Relaxed surfaces of Sr6Pb2O (Fm-3m)

Miller indices refer to the conventional cell with roughly a = 10.5 Å. A slab's termination, or an adsorbate's site, needn't be the most stable one. Unless it was free, the lattice is the bulk crystal's, which may come from another functional.

A (331) slab (5 O, 10 Pb and 30 Sr atoms), relaxed in r2SCAN with the first 14 atoms held:
45
Lattice="7.4924 0 0 3.7462 16.3293 0 0 0 27.5543" pbc="T T F"
Sr 7.492 2.51 12.626
Pb 3.746 2.578 12.61
Sr 5.669 10.732 12.562
Sr 9.316 10.732 12.562
O 0 0 13.218
Sr 3.746 13.819 13.809
Pb 7.492 13.751 13.826
Sr 1.923 5.598 13.874
Sr 5.57 5.598 13.874
Sr 1.823 0.418 14.993
Sr 5.669 0.418 14.993
Pb 7.492 8.594 15.041
Sr 3.746 8.526 15.057
O 3.746 6.016 15.649
Sr 3.937 6.135 7.164
Pb 7.377 7.048 7.994
Sr 3.75 15.021 7.978
Sr 3.749 1.874 8.456
O 3.745 4.253 8.49
Sr 9.316 9.596 9.069
Sr 5.589 9.692 9.102
Pb 7.471 1.706 9.253
Sr 1.795 4.716 9.809
Sr 5.518 4.653 10.046
Sr 7.508 12.841 10.115
Pb 3.739 12.671 10.311
O 7.478 10.332 10.733
Sr 5.569 15.993 11.398
Sr 9.409 15.993 11.401
Pb 3.725 7.753 11.475
Sr 7.461 7.781 11.48
Sr 3.743 3.552 16.077
Pb 7.493 3.558 16.338
Sr 5.682 11.582 16.323
Sr 9.3 11.579 16.323
Sr 1.92 6.549 17.471
Sr 5.568 6.547 17.472
Pb 3.746 14.88 17.457
O 7.491 11.99 17.796
Sr 7.494 14.341 17.893
Pb 3.745 9.435 18.516
Sr 1.781 1.536 18.692
Sr 5.71 1.543 18.691
Sr 7.49 10.182 19.216
Sr 3.745 12.562 19.841

A (110) slab (3 O, 6 Pb and 18 Sr atoms), relaxed in r2SCAN with the first 13 atoms held:
27
Lattice="7.4924 0 0 0 10.5958 0 0 0 26.6386" pbc="T T F"
Sr 1.923 5.298 11.446
Sr 5.57 5.298 11.446
Sr 1.823 0 11.546
Sr 5.669 0 11.546
O 0 0 13.369
Sr 0 2.579 13.369
Pb 3.746 2.649 13.369
Pb 3.746 7.947 13.369
Sr 0 8.017 13.369
Sr 1.823 0 15.192
Sr 5.669 0 15.192
Sr 1.923 5.298 15.292
Sr 5.57 5.298 15.292
Sr 1.886 5.298 7.833
Sr 5.608 5.298 7.833
Sr 7.484 0 7.912
Sr 3.746 2.564 9.474
O 3.747 5.298 9.518
Sr 3.746 8.032 9.474
Pb 0.001 2.819 9.704
Pb 0.001 7.777 9.704
Pb 0 2.677 16.821
O 3.746 5.298 16.84
Pb 0 7.919 16.821
Sr 3.746 3.096 17.578
Sr 3.746 7.5 17.578
Sr 0 5.298 18.817

A (311) slab (4 O, 8 Pb and 24 Sr atoms), relaxed in r2SCAN with the first 18 atoms held:
36
Lattice="7.4924 0 0 -3.7462 12.4247 0 0 0 26.7089" pbc="T T F"
Sr 0 10.196 10.895
Sr 1.923 3.998 10.98
Sr 5.57 3.998 10.98
Pb 3.746 10.166 10.958
O 3.746 5.648 11.757
Sr -1.923 7.297 12.535
Sr 1.923 7.297 12.535
Sr 0 1.1 12.619
Pb 3.746 1.13 12.556
Sr 3.746 4.548 14.09
Pb 0 4.518 14.153
Sr -1.923 10.775 14.174
Sr 1.923 10.775 14.174
O 0 0 14.952
Sr 1.823 1.649 15.729
Sr 5.669 1.649 15.729
Sr 0 7.877 15.814
Pb 3.746 7.907 15.751
Sr 0 4.201 7.528
Sr -1.767 9.576 7.91
Sr 1.767 9.576 7.91
Pb 3.746 3.361 8.073
O 0 11.117 8.654
Sr 2.017 0.588 9.119
Sr 5.475 0.588 9.119
Sr 3.746 6.528 9.241
Pb 0 6.943 9.527
Pb 0 11.129 17.182
Sr 3.746 11.544 17.468
Sr 1.729 5.059 17.589
Sr 5.764 5.059 17.589
O 0 6.955 18.055
Pb 0 2.287 18.636
Sr -1.767 8.497 18.799
Sr 1.767 8.497 18.799
Sr 3.746 1.446 19.181

A (100) slab (3 O, 6 Pb and 18 Sr atoms), relaxed in r2SCAN with the first 9 atoms held:
27
Lattice="7.4924 0 0 0 7.4924 0 0 0 28.7151" pbc="T T F"
Sr 3.746 3.746 12.998
Sr 0 0 13.139
Pb 3.746 0 13.068
Pb 0 3.746 13.068
O 0 0 15.717
Sr 1.823 1.823 15.717
Sr 5.669 1.823 15.717
Sr 1.823 5.669 15.717
Sr 5.669 5.669 15.717
Sr 0 0 7.297
Sr 3.746 3.746 7.435
Pb 3.746 0 8.015
Pb 0 3.746 8.015
Sr 1.96 1.96 10.311
Sr 5.532 1.96 10.311
Sr 1.96 5.532 10.311
Sr 5.532 5.532 10.311
O 3.746 3.746 10.454
Sr 0 0 18.313
Sr 3.746 3.746 18.414
Pb 3.746 0 18.468
Pb 0 3.746 18.468
O 3.746 3.746 20.867
Sr 1.971 1.971 21.095
Sr 5.521 1.971 21.095
Sr 1.971 5.521 21.095
Sr 5.521 5.521 21.095

A (211) slab (5 O, 10 Pb and 30 Sr atoms), relaxed in r2SCAN with the first 13 atoms held:
45
Lattice="7.4924 0 0 0 18.3525 0 0 0 26.2717" pbc="T T F"
Sr 1.823 1.489 12.026
Sr 5.669 1.489 12.026
Sr 1.923 10.746 12.083
Sr 5.57 10.746 12.083
Pb 3.746 7.647 13.136
O 3.746 12.235 13.136
Pb 3.746 16.823 13.136
Sr 0 16.864 13.078
Sr 0 7.606 13.193
Sr 1.823 4.629 14.246
Sr 5.669 4.629 14.246
Sr 1.923 13.724 14.189
Sr 5.57 13.724 14.189
Sr 3.746 13.45 7.22
Sr 3.742 4.471 7.415
Sr 0.001 11.567 8.773
Sr 7.491 2.179 8.866
O 3.74 6.101 9.021
Pb 3.746 10.681 9.014
Pb 3.745 1.515 9.054
Sr 1.975 7.583 9.611
Sr 5.505 7.585 9.61
Sr 1.842 16.931 9.87
Sr 5.649 16.931 9.87
O -0.001 18.332 10.876
Sr 3.744 4.682 10.961
Sr 3.746 13.691 11.007
Pb 7.489 4.647 11.149
Pb 0 13.924 11.189
Pb 7.489 1.471 15.123
Pb 0 10.546 15.083
Sr 3.744 1.436 15.311
Sr 3.746 10.779 15.265
O -0.001 6.138 15.395
Sr 1.842 7.54 16.402
Sr 5.649 7.539 16.401
Sr 1.975 16.887 16.661
Sr 5.505 16.885 16.661
Pb 3.745 4.603 17.218
O 3.74 0.017 17.25
Pb 3.746 13.789 17.257
Sr 7.491 3.939 17.406
Sr 0.001 12.903 17.498
Sr 3.742 1.647 18.856
Sr 3.746 11.02 19.051

A (310) slab (7 O, 14 Pb and 42 Sr atoms), relaxed in r2SCAN with the first 23 atoms held:
63
Lattice="10.5958 0 0 0 16.7535 0 0 0 27.2608" pbc="T T F"
O 0 6.701 11.955
Sr 2.579 6.701 11.955
Sr 8.017 6.701 11.955
Pb 2.649 15.078 11.955
Pb 7.947 15.078 11.955
Sr 5.298 0.86 12.726
Sr 0 9.148 12.771
Sr 5.298 9.281 12.815
Sr 0 0.815 12.859
Pb 2.649 3.351 13.63
Pb 7.947 3.351 13.63
Sr 2.719 11.727 13.63
O 5.298 11.727 13.63
Sr 7.877 11.727 13.63
Sr 0 5.886 14.401
Sr 5.298 14.174 14.446
Sr 5.298 5.841 14.535
Sr 0 14.307 14.49
O 0 0 15.306
Sr 2.579 0 15.306
Sr 8.017 0 15.306
Pb 2.649 8.377 15.306
Pb 7.947 8.377 15.306
Sr 5.298 4.093 7.152
Sr 0 3.653 7.435
Sr 2.224 12.604 8.396
Sr 8.372 12.604 8.396
Pb 2.67 5.133 8.829
Pb 7.926 5.133 8.829
O 0 13.302 8.844
Sr 5.298 7.923 9.166
Sr 0 7.732 9.331
Sr 0 15.609 9.471
Sr 5.298 15.924 9.552
Sr 2.832 1.823 10.133
Sr 7.764 1.823 10.133
O 5.298 1.563 10.422
Pb 2.64 9.979 10.53
Pb 7.955 9.979 10.53
Sr 5.298 4.154 11.055
Sr 0 12.414 11.104
Sr 5.298 12.369 11.077
Sr 0 4.333 11.161
Sr 0 2.369 16.1
Sr 5.298 2.547 16.206
Sr 0 11.041 16.157
Sr 5.298 11.086 16.184
Pb 2.64 13.476 16.73
Pb 7.955 13.476 16.73
O 5.298 5.138 16.839
Sr 2.832 4.878 17.128
Sr 7.764 4.878 17.128
Sr 5.298 7.531 17.708
Sr 0 7.846 17.79
Sr 0 15.723 17.93
Sr 5.298 15.532 18.095
Pb 2.67 1.568 18.432
Pb 7.926 1.568 18.432
O 0 10.153 18.417
Sr 2.224 10.851 18.865
Sr 8.372 10.851 18.865
Sr 0 3.049 19.826
Sr 5.298 2.608 20.109

A (531) slab (6 O, 12 Pb and 36 Sr atoms), relaxed in r2SCAN with the first 18 atoms held:
54
Lattice="12.9772 0 0 -2.1629 12.7957 0 0 0 25.3219" pbc="T T F"
Pb 8.651 5.849 11.318
Sr 2.105 5.869 11.282
Sr 7.541 12.184 11.33
Sr 1.053 12.272 11.377
O 6.489 9.871 11.765
Sr 0.057 1.077 12.249
Pb 6.489 1.097 12.213
Sr -1.053 7.47 12.154
Sr 5.436 7.558 12.201
Sr 3.216 2.679 13.121
Pb 2.163 9.14 13.109
Sr 8.594 9.159 13.073
Sr 9.704 2.766 13.168
O 2.163 0.366 13.556
Sr 5.436 10.761 13.945
Pb 0 4.387 14.004
Sr 6.546 4.368 14.04
Sr -1.053 10.848 13.992
Sr 2.349 4.951 7.446
Sr 6.945 5.448 7.564
Sr -0.128 12.042 7.918
Sr 5.643 1.191 8.048
Pb 6.393 12.272 8.18
Sr 11.664 0.481 8.33
O 6.555 3.341 8.428
Sr 10.9 7.269 8.74
Pb 4.341 7.181 8.92
Sr 7.459 9.144 9.398
Pb 2.116 2.357 9.527
Sr 8.563 2.684 9.525
Sr 1.238 8.656 9.461
O -0.083 6.639 10.116
Sr 5.298 3.999 10.346
Sr 12.15 4.256 10.312
Sr 4.365 10.674 10.344
Pb 10.858 10.53 10.397
Pb 8.608 12.502 14.925
Sr 9.479 5.98 15.01
Sr 3.354 6.238 14.975
Sr 2.124 12.358 14.978
O 8.735 3.597 15.206
Sr 0.089 7.553 15.797
Pb 6.535 7.88 15.795
Sr 1.192 1.093 15.924
Sr 7.413 1.581 15.861
Pb 4.31 3.056 16.402
Sr 10.729 2.968 16.582
O 2.097 6.895 16.894
Sr 9.965 9.756 16.992
Pb 0.096 10.76 17.142
Sr 3.008 9.045 17.274
Sr 6.617 10.991 17.404
Sr 1.707 4.789 17.758
Sr 6.302 5.286 17.876

A (210) slab (5 O, 10 Pb and 30 Sr atoms), relaxed in r2SCAN with the first 18 atoms held:
45
Lattice="10.5958 0 0 -5.2979 11.8465 0 0 0 26.1562" pbc="T T F"
Sr 5.298 4.676 11.285
Sr 0 4.801 11.348
Pb -2.649 10.662 11.317
Pb 2.649 10.662 11.317
Sr 5.298 1.216 12.439
Sr -2.579 7.108 12.501
O 0 7.108 12.501
Sr 2.579 7.108 12.501
Sr 0 1.153 12.564
Pb 2.649 3.554 13.686
Pb 7.947 3.554 13.686
Sr 0 9.414 13.655
Sr 5.298 9.54 13.718
Sr 0 5.955 14.808
O 0 0 14.871
Sr 2.579 0 14.871
Sr 8.017 0 14.871
Sr 5.298 5.892 14.934
Sr 5.298 4.974 7.241
Sr -3.193 8.777 7.189
Sr 3.193 8.777 7.189
Sr 0 4.65 7.524
O 5.298 9.467 7.969
Sr 5.298 11.67 8.842
Sr 5.298 0.072 8.942
Pb 2.669 5.937 9.136
Pb 7.927 5.937 9.136
Sr 2.831 2.505 10.024
Sr 7.764 2.505 10.024
Sr 0 8.244 10.066
Sr 5.298 8.347 10.105
O 5.298 2.23 10.261
Pb -2.735 8.225 15.968
Pb 2.735 8.225 15.968
Sr 0 2.275 16.059
Sr 5.298 2.445 16.083
O 5.298 4.947 17.137
Sr 2.838 4.628 17.449
Sr 7.758 4.628 17.449
Sr 5.298 10.91 17.391
Sr 0 10.266 17.508
Pb 2.742 1.174 18.032
Pb 7.854 1.174 18.032
Sr 5.298 7.171 18.109
Sr 5.298 1.862 19.943

A (211) slab (5 O, 10 Pb and 30 Sr atoms), relaxed in r2SCAN with the first 13 atoms held:
45
Lattice="7.4924 0 0 0 18.3525 0 0 0 26.1569" pbc="T T F"
Sr 1.923 1.489 11.968
Sr 5.57 1.489 11.968
Sr 1.823 10.746 12.026
Sr 5.669 10.746 12.026
Sr 3.746 16.864 13.021
Pb 0 7.647 13.078
Sr 3.746 7.606 13.136
O 0 12.235 13.078
Pb 0 16.823 13.078
Sr 1.823 13.724 14.131
Sr 5.669 13.724 14.131
Sr 1.923 4.629 14.189
Sr 5.57 4.629 14.189
Sr 1.754 4.527 7.898
Sr 5.739 4.527 7.898
Sr 3.746 11.646 8.659
Sr 3.746 1.411 8.762
O 0 5.956 8.87
Pb 0 1.554 8.974
Pb 0 10.668 9.044
Sr 1.741 7.784 9.496
Sr 5.752 7.784 9.496
Sr 1.9 16.804 9.91
Sr 5.592 16.804 9.91
Sr 0 13.542 10.81
Pb 3.746 4.551 10.882
O 3.746 18.302 10.854
Sr 0 4.809 11.026
Pb 3.746 13.963 11.116
Pb 3.746 10.507 15.04
Sr 0 1.309 15.131
Pb 3.746 1.566 15.275
O 3.746 6.168 15.303
Sr 0 10.928 15.347
Sr 1.9 7.667 16.247
Sr 5.592 7.667 16.247
Sr 1.741 16.686 16.661
Sr 5.752 16.686 16.661
Pb 0 13.802 17.113
Pb 0 4.564 17.183
O 0 0.161 17.287
Sr 3.746 4.706 17.395
Sr 3.746 12.824 17.498
Sr 1.754 1.59 18.259
Sr 5.739 1.59 18.259

A (221) slab (6 O, 12 Pb and 36 Sr atoms), relaxed in r2SCAN with the first 23 atoms held:
54
Lattice="7.4924 0 0 0 22.4772 0 0 0 25.9958" pbc="T T F"
Sr 1.823 10.598 11.232
Sr 5.669 10.598 11.232
O 3.746 16.234 11.279
Sr 1.823 21.869 11.326
Sr 5.669 21.869 11.326
Sr 3.746 13.802 12.138
Sr 0 2.431 12.185
Pb 3.746 2.497 12.162
Pb 0 13.736 12.162
O 0 0 13.045
Sr 1.923 16.841 12.998
Sr 5.57 16.841 12.998
Sr 1.923 5.636 13.092
Sr 5.57 5.636 13.092
Pb 0 8.741 13.928
Sr 0 20.046 13.904
Pb 3.746 19.98 13.928
Sr 3.746 8.675 13.951
Sr 1.823 0.608 14.764
Sr 5.669 0.608 14.764
O 3.746 6.244 14.811
Sr 1.823 11.88 14.858
Sr 5.669 11.88 14.858
Sr 1.883 9.222 7.888
Sr 5.62 9.208 7.887
Sr 3.746 1.006 8.022
Sr 7.491 20.474 7.981
O 3.734 3.227 8.138
Sr 7.488 12.338 8.53
Pb 3.745 12.377 8.799
Pb 7.483 1.138 8.9
Sr 1.936 4.137 9.105
Sr 5.502 4.139 9.161
O 0.001 9.955 9.463
Sr 1.904 15.569 9.576
Sr 5.589 15.572 9.577
Sr 3.745 18.71 10.31
Pb 3.746 7.575 10.411
Sr 0.005 7.557 10.524
Pb 0 18.504 10.613
Pb 0 4.019 15.516
Pb 3.746 15.126 15.621
Sr 3.746 3.773 15.712
Sr 0 14.728 16.175
O 0 12.388 16.269
Sr 1.87 7.028 16.427
Sr 5.623 7.028 16.427
Sr 1.945 18.329 16.644
Sr 5.545 18.329 16.642
Pb -0.001 21.058 17.193
Pb 3.746 9.91 17.285
Sr 0 10.758 17.885
Sr 3.747 21.758 17.912
Sr 3.746 13.143 18.287

A (531) slab (12 O, 24 Pb and 72 Sr atoms), relaxed in r2SCAN with the first 38 atoms held:
108
Lattice="12.9772 0 0 4.3257 25.5914 0 0 0 26.1461" pbc="T T F"
O 8.651 11.699 11.282
O 10.814 24.495 11.282
Sr 4.383 0.327 11.718
Pb 10.814 0.366 11.73
Sr 5.378 6.739 11.67
Sr 6.546 13.122 11.718
Pb 12.977 13.161 11.73
Sr 7.541 19.535 11.67
Sr 11.867 6.71 11.765
Sr 14.03 19.506 11.765
Pb 6.489 3.29 12.625
Sr 12.92 3.329 12.637
Sr 7.599 9.742 12.59
Pb 8.651 16.086 12.625
Sr 15.083 16.125 12.637
Sr 9.762 22.537 12.59
Sr 14.087 9.712 12.685
Sr 16.25 22.508 12.685
O 10.814 4.753 13.073
O 12.977 17.548 13.073
Pb 2.163 6.215 13.521
Sr 8.709 6.176 13.509
Sr 9.704 12.589 13.461
Pb 4.326 19.011 13.521
Sr 10.872 18.972 13.509
Sr 11.867 25.384 13.461
Sr 3.216 12.56 13.556
Sr 5.378 25.355 13.556
Sr 9.762 2.795 14.381
Pb 10.814 9.14 14.416
Sr 4.268 9.179 14.428
Sr 11.924 15.591 14.381
Pb 12.977 21.935 14.416
Sr 6.431 21.974 14.428
Sr 3.273 2.766 14.476
Sr 5.436 15.562 14.476
O 2.163 10.602 14.864
O 4.326 23.398 14.864
Sr 1.65 2.621 7.057
O 0.22 1.006 7.643
Sr 13.149 14.99 7.749
Sr 11.01 6.981 7.98
Sr 13.095 19.445 7.987
Sr 11.18 1.683 8.297
Sr 5.328 7.897 8.384
Sr 7.639 20.686 8.424
Pb 4.44 1.415 8.511
Pb 6.841 14.32 8.55
Sr 6.208 4.394 8.758
Sr 8.556 17.203 8.799
Sr 7.394 11.046 9.021
Sr 14.103 11.006 9.076
Sr 9.651 23.784 9.094
Pb 12.868 4.573 9.276
Sr 3.633 13.805 9.281
Pb 15.143 17.219 9.322
Sr 5.484 25.372 9.341
O 6.632 18.842 9.52
O 4.425 5.99 9.557
Sr 4.314 20.023 9.741
Sr 2.134 7.076 9.825
Pb 8.427 7.444 10.032
Sr 9.78 13.72 10.045
Sr 7.476 1.028 10.109
Pb 10.658 20.23 10.078
Sr 3.223 3.848 10.61
Sr 5.479 16.783 10.551
Sr 13.029 23.11 10.728
Sr 9.701 4.041 10.846
Pb 4.282 10.209 10.785
Sr 10.651 10.187 10.87
Sr 11.923 16.723 10.894
Pb 6.678 22.761 11.011
Pb 8.462 25.132 15.135
Sr 11.869 5.578 15.252
Sr 13.14 12.114 15.276
Sr 14.091 18.26 15.3
Pb 6.532 12.092 15.362
Sr 15.089 24.782 15.419
Sr 7.591 18.454 15.537
Sr 5.335 5.518 15.595
Sr 16.316 21.273 16.038
Pb 13.134 2.071 16.068
Sr 14.012 8.581 16.101
Pb 15.365 14.857 16.114
Sr 8.68 15.225 16.321
Sr 6.5 2.278 16.405
O 4.182 3.459 16.626
O 6.39 16.311 16.589
Pb 8.649 5.082 16.824
Sr 9.656 22.52 16.805
Sr 7.181 8.496 16.865
Pb 10.924 17.728 16.87
Sr 3.42 11.255 17.125
Sr 9.688 11.295 17.07
Sr 5.489 24.108 17.052
Sr 2.258 5.098 17.347
Sr 4.607 17.907 17.388
Pb 3.973 7.981 17.596
Pb 6.374 20.886 17.635
Sr 3.176 1.615 17.722
Sr 5.487 14.404 17.762
Sr 12.612 20.618 17.85
Sr 10.697 2.856 18.159
Sr 12.781 15.32 18.167
Sr 10.643 7.311 18.397
O 10.594 21.295 18.503
Sr 9.164 19.68 19.089

A (331) slab (5 O, 10 Pb and 30 Sr atoms), relaxed in r2SCAN with the first 17 atoms held:
45
Lattice="7.4924 0 0 3.7462 16.3293 0 0 0 26.4356" pbc="T T F"
Sr 1.823 1.301 11.443
Sr 5.669 1.301 11.443
Pb 3.746 9.454 11.395
Sr 7.492 9.522 11.379
Sr 7.492 4.229 12.626
Pb 3.746 4.297 12.61
Sr 5.669 12.45 12.562
Sr 9.316 12.45 12.562
O 7.492 1.719 13.218
Sr 3.746 15.538 13.809
Pb 7.492 15.47 13.826
Sr 1.923 7.317 13.874
Sr 5.57 7.317 13.874
Sr 1.823 2.137 14.993
Sr 5.669 2.137 14.993
Pb 7.492 10.313 15.041
Sr 3.746 10.245 15.057
Sr 3.746 7.952 7.194
Sr 1.749 0.195 7.828
Sr 5.743 0.195 7.828
Pb 7.492 8.78 7.965
O 3.746 6.068 8.532
Sr 3.746 3.698 8.655
Pb 7.492 3.091 9.025
Sr 5.659 11.473 8.978
Sr 9.326 11.473 8.978
Sr 1.872 6.475 9.935
Sr 5.62 6.475 9.935
Pb 3.746 14.494 10.151
Sr 7.492 14.489 10.381
O 7.492 12.042 10.757
O 3.746 7.725 15.679
Sr 3.746 5.278 16.054
Pb 7.492 5.273 16.284
Sr 5.618 13.292 16.501
Sr 9.366 13.292 16.501
Pb 7.492 0.347 17.41
Sr 1.913 8.294 17.457
Sr 5.58 8.294 17.457
Sr 7.492 16.069 17.78
O 7.492 13.699 17.904
Pb 3.746 10.987 18.471
Sr 1.749 3.242 18.608
Sr 5.743 3.242 18.608
Sr 7.492 11.815 19.241

A (111) slab (3 O, 6 Pb and 18 Sr atoms), relaxed in r2SCAN with the first 9 atoms held:
27
Lattice="7.4924 0 0 -3.7462 6.4886 0 0 0 30.6938" pbc="T T F"
Pb 0 0 13.818
Sr -1.823 3.273 13.858
Sr 1.823 3.273 13.858
Sr 0 6.431 13.858
O 0 4.326 15.347
Sr 0 2.22 16.836
Sr -1.823 5.378 16.836
Sr 1.823 5.378 16.836
Pb 3.746 2.163 16.876
Sr 0 2.123 7.69
Sr -1.907 5.427 7.69
Sr 1.907 5.427 7.69
Pb 3.746 2.163 7.902
O 0 0 9.156
Sr 1.817 1.049 10.705
Sr 5.675 1.049 10.705
Pb 0 4.326 10.701
Sr 3.746 4.39 10.705
Sr 1.929 1.114 19.989
Sr 5.563 1.114 19.989
Pb 0 4.326 19.993
Sr 3.746 4.261 19.989
O 3.746 2.163 21.537
Pb 0 0 22.792
Sr 3.746 0.039 23.004
Sr 1.907 3.225 23.004
Sr 5.585 3.225 23.004
